Relaxed surfaces of STeSn2 (R-3m)

Miller indices refer to the conventional cell with roughly a = 4.3 Å, c = 21.0 Å. A slab's termination, or an adsorbate's site, needn't be the most stable one. Unless it was free, the lattice is the bulk crystal's, which may come from another functional.

A (10-14) slab (5 S, 10 Sn and 5 Te atoms), relaxed in r2SCAN+rVV10:
20
Lattice="4.2934 0 0 0 8.5307 0 0 0 26.6001" pbc="T T F"
Te 2.147 1.972 7.223
Sn 0 4.452 7.299
Sn 0 8.378 7.283
S 2.147 6.141 7.452
S 0 8.272 9.907
Sn 2.147 6.483 10.086
Sn 2.147 1.876 10.228
Te 0 4.061 10.301
Sn 0 0.203 13.213
S 2.147 2.161 13.3
Te 2.147 6.426 13.3
Sn 0 4.119 13.387
Te 0 0.26 16.299
Sn 2.147 2.445 16.372
Sn 2.147 6.369 16.514
S 0 4.58 16.693
S 2.147 6.712 19.149
Sn 0 4.474 19.317
Sn 0 8.4 19.301
Te 2.147 2.35 19.377

A (11-26) slab (7 S, 14 Sn and 7 Te atoms), relaxed in r2SCAN+rVV10:
28
Lattice="7.4364 0 0 2.4788 8.1626 0 0 0 27.2564" pbc="T T F"
Sn 4.982 4.921 7.432
Te 7.237 6.675 7.951
S 6.063 2.78 8.217
Sn 8.417 4.037 8.799
Sn 0.257 0.131 9.062
S 2.399 1.314 10.149
Te 3.639 5.577 10.061
Sn 5.092 2.727 10.705
Sn 6.271 7.167 10.758
S 6.357 0.356 11.272
Te 7.549 4.331 11.612
Sn 1.267 1.596 12.509
Sn 2.666 5.972 12.86
Te 3.718 3.211 13.628
S 4.958 7.292 13.628
Sn 4.771 0.45 14.396
Sn 6.17 4.826 14.748
Te 7.323 2.091 15.645
S 8.516 6.066 15.984
Sn 3.644 7.417 16.499
Sn 2.344 3.695 16.552
S 5.037 5.108 17.107
Te 3.797 0.845 17.196
Sn 7.179 6.291 18.194
Sn 6.456 2.385 18.457
S 1.373 3.642 19.039
Te 2.678 7.91 19.305
Sn 2.454 1.501 19.825

A (21-34) slab (8 S, 16 Sn and 8 Te atoms), relaxed in r2SCAN+rVV10 with the first 16 atoms held:
32
Lattice="7.3715 0 0 2.5006 11.0806 0 0 0 23.8747" pbc="T T F"
S 1.25 3.877 9.902
Sn 7.58 6.607 9.854
Te 6.186 9.417 9.902
Sn 2.292 1.146 9.951
Sn 8.83 10.484 11.21
Te 4.936 2.213 11.259
Sn 3.543 5.023 11.308
S 2.501 7.753 11.259
S 1.25 0.55 12.616
Sn 7.58 3.28 12.567
Te 6.186 6.09 12.616
Sn 4.793 8.9 12.664
Sn 8.83 7.157 13.924
Sn 3.543 1.696 14.021
S 2.501 4.426 13.973
Te 7.437 9.967 13.973
Te 3.555 1.552 7.221
Sn 7.552 10.035 7.357
Sn 2.194 4.534 7.514
S 8.673 7.088 7.554
Sn 6.009 2.589 8.483
Te 4.839 5.459 8.522
S 9.657 10.905 8.625
Sn 3.38 8.236 8.692
Sn 0.371 0.067 15.183
S 3.966 8.479 15.25
Te 6.283 2.844 15.352
Sn 5.113 5.714 15.391
S 2.45 1.215 16.32
Sn 1.557 3.769 16.36
Sn 6.071 9.349 16.518
Te 7.567 6.751 16.654

A (10-17) slab (14 S, 28 Sn and 14 Te atoms), relaxed in r2SCAN+rVV10 with the first 28 atoms held:
56
Lattice="8.5868 0 0 -2.1467 11.1114 0 0 0 30.5415" pbc="T T F"
Sn 2.147 4.338 11.786
Sn 6.44 4.338 11.786
S 0 2.402 12.221
S 4.293 2.402 12.221
Sn 2.147 0.466 12.657
Sn 6.44 0.466 12.657
Te 2.147 9.409 13.383
Te 6.44 9.409 13.383
Sn 0 7.241 14.109
Sn 4.293 7.241 14.109
S 2.147 5.305 14.544
S 6.44 5.305 14.544
Sn 0 3.37 14.98
Sn 4.293 3.37 14.98
Te 2.147 1.201 15.706
Te 6.44 1.201 15.706
Sn 2.147 10.144 16.432
Sn 6.44 10.144 16.432
S 0 8.208 16.867
S 4.293 8.208 16.867
Sn 2.147 6.273 17.303
Sn 6.44 6.273 17.303
Te 0 4.104 18.029
Te 4.293 4.104 18.029
Sn 2.147 1.936 18.755
Sn 6.44 1.936 18.755
S 0 0 19.191
S 4.293 0 19.191
Sn 0.007 9.857 7.336
S 1.855 8.08 7.695
S 6.75 8.104 7.674
Sn -0.009 6.245 7.985
Sn 4.245 5.627 8.247
Te 2.189 3.636 8.729
Te 6.444 3.61 8.735
Sn 4.323 1.692 9.573
Sn -0.134 1.509 9.652
S -0.036 10.492 9.94
S 4.452 10.779 10.026
Sn 2.103 8.739 10.27
Sn 6.397 8.776 10.258
Te 0.027 6.521 11.017
Te 4.297 6.469 11.063
Sn 4.368 9.05 19.725
Sn 0.047 9.077 19.661
Te 2.163 6.968 20.274
Te 6.452 6.953 20.327
Sn 0.05 4.586 21.033
Sn 4.6 4.694 20.966
S 1.934 2.707 21.329
S 6.552 2.907 21.313
Sn 0.094 0.855 21.721
Sn 4.291 0.632 21.843
Te -0.037 9.84 22.671
Te 4.241 9.783 22.708
Sn 2.117 7.898 23.067

A (11-23) slab (14 S, 28 Sn and 14 Te atoms), relaxed in r2SCAN+rVV10:
56
Lattice="7.4364 0 0 -2.4788 14.5332 0 0 0 28.6361" pbc="T T F"
Te 5.108 4.547 7.042
Sn 2.708 2.926 7.582
Sn 1.307 9.936 8.028
S -0.087 1.304 8.446
S -0.893 8.617 8.376
Sn 3.912 6.747 8.535
Sn 2.718 14.414 8.574
Te 1.325 5.144 9.072
Te -0.004 12.409 9.085
Sn 6.227 3.425 9.554
Sn 5.117 10.58 9.562
S 3.746 1.746 9.706
S 2.252 9.178 10.323
Sn 1.197 0.467 10.616
Sn 0.024 7.668 10.646
Te 4.868 5.924 11.196
Te 3.679 13.149 11.19
Sn 1.155 11.331 11.715
Sn 2.448 4.113 11.763
S -1.426 9.879 11.949
S 0.06 2.473 12.337
Sn 4.978 1.146 12.746
Sn 3.716 8.308 12.777
Te -0.052 13.742 13.343
Te 1.286 6.364 13.417
Sn 4.891 11.919 13.684
Sn 6.17 4.623 13.955
S 3.718 3.171 14.318
S 2.479 10.437 14.318
Sn 1.266 1.719 14.681
Sn 0.066 8.956 14.952
Te 3.671 14.51 15.219
Te 5.01 7.133 15.293
Sn 2.459 5.196 15.89
Sn 1.242 12.567 15.859
S -0.06 3.869 16.299
S -1.052 10.996 16.687
Sn 4.988 2.229 16.873
Sn 3.802 9.544 16.922
Te 2.568 0.418 17.44
Te 1.279 7.726 17.446
Sn 6.239 5.875 18.02
Sn 4.933 13.207 17.991
S 2.706 11.697 18.313
S 3.69 4.595 18.93
Sn 1.209 2.917 19.082
Sn -0.159 10.295 19.074
Te 6.111 1.198 19.564
Te 4.962 8.466 19.551
Sn 2.239 6.461 20.062
Sn 1.045 14.128 20.101
S 0.087 5.037 20.19
S -1.586 12.258 20.26
Sn 3.65 10.939 20.608
Sn 4.728 3.416 21.054
Te 2.328 1.795 21.594
